Relaxed surfaces of BiNiO3 (R3)

Miller indices refer to the conventional cell with roughly a = 5.4 Å, c = 14.4 Å. A slab's termination, or an adsorbate's site, needn't be the most stable one. Unless it was free, the lattice is the bulk crystal's, which may come from another functional.

A (0001) slab (6 Bi, 6 Ni and 18 O atoms), relaxed in r2SCAN+U with the first 10 atoms held:
30
Lattice="5.439 0 0 -2.7195 4.7103 0 0 0 28.1329" pbc="T T F"
Ni 0 3.14 12.036
O -0.76 1.5 13.057
O 1.801 3.302 13.057
O -1.04 4.619 13.057
Bi 2.72 1.57 13.887
Ni 0 0 14.388
O 3.717 0.371 15.388
O 1.182 1.306 15.388
O 3.26 3.034 15.388
Bi 0 3.14 16.097
Ni 0 0 7.779
O 1.813 0.092 8.236
O 4.453 1.524 8.236
O 1.892 3.094 8.236
Bi 0 3.14 9.106
Ni 2.72 1.57 9.433
O 1.01 1.924 10.576
O -1.559 2.874 10.576
O 0.548 4.623 10.576
Bi 0 0 11.271
Ni 2.72 1.57 16.85
O -0.871 1.704 17.867
O 1.679 3.104 17.867
O -0.809 4.613 17.867
Bi 0 0 18.77
Ni 0 3.14 19.114
O 0.804 1.535 20.117
O -1.792 3.247 20.117
O 0.989 4.639 20.117
Bi 2.72 1.57 20.98

A (0001) slab (6 Bi, 6 Ni and 18 O atoms, net moment 1.7 μB), relaxed in r2SCAN+U with the first 12 atoms held:
30
Lattice="5.439 0 0 -2.7195 4.7103 0 0 0 28.3769" pbc="T T F"
Bi 0 0 11.535
Ni 0 3.14 12.036
O 0.54 1.464 13.036
O -1.722 3.511 13.036
O 1.182 4.446 13.036
Bi 2.72 1.57 13.745
Ni 0 0 14.49
O 1.801 0.162 15.511
O 4.399 1.479 15.511
O 1.959 3.07 15.511
Bi 0 3.14 16.341
Ni 2.72 1.57 16.842
Ni 0 0 7.871
O 3.611 0.094 8.284
O 0.995 1.536 8.284
O 3.552 3.08 8.284
Bi 0 3.14 9.148
Ni 2.72 1.57 9.482
O -0.996 1.87 10.626
O 1.598 2.913 10.626
O -0.602 4.638 10.626
O 0.932 1.843 17.826
O -1.59 2.982 17.826
O 0.658 4.596 17.826
Bi 0 0 18.837
Ni 0 3.14 19.248
O -0.839 1.564 20.216
O 1.785 3.202 20.216
O -0.946 4.655 20.216
Bi 2.72 1.57 21.128

A (01-12) slab (6 Bi, 6 Ni and 18 O atoms, net moment 1.8 μB), relaxed in r2SCAN+U with the first 10 atoms held:
30
Lattice="5.439 0 0 0 5.7411 0 0 0 24.7899" pbc="T T F"
O 4.679 2.887 11.182
O 3.26 5.677 11.173
Bi 0 0.588 11.472
Bi 2.72 3.62 11.577
O 1.679 2.016 12.514
O 1.182 4.733 12.619
Ni 2.72 0.353 13.194
Ni 0 3.181 13.166
O 3.717 4.221 13.403
O 4.52 1.296 13.617
O 0.691 2.695 7.464
O 2.163 5.493 7.54
Bi 0.025 0.52 7.583
Bi 2.759 3.287 7.561
O 3.873 1.711 8.759
O 4.323 4.683 8.811
Ni 2.748 0.03 9.279
Ni 5.414 2.997 9.305
O 1.026 0.924 9.504
O 1.85 3.803 9.662
O 1.987 0.333 15.032
O 0.563 3.135 15.051
Bi 5.438 1.024 15.545
Bi 2.687 3.781 15.503
O 4.334 5.165 16.433
O 3.867 2.222 16.575
Ni 2.626 0.624 16.959
Ni 0.099 3.543 16.986
O 0.999 1.701 17.246
O 1.751 4.569 17.236
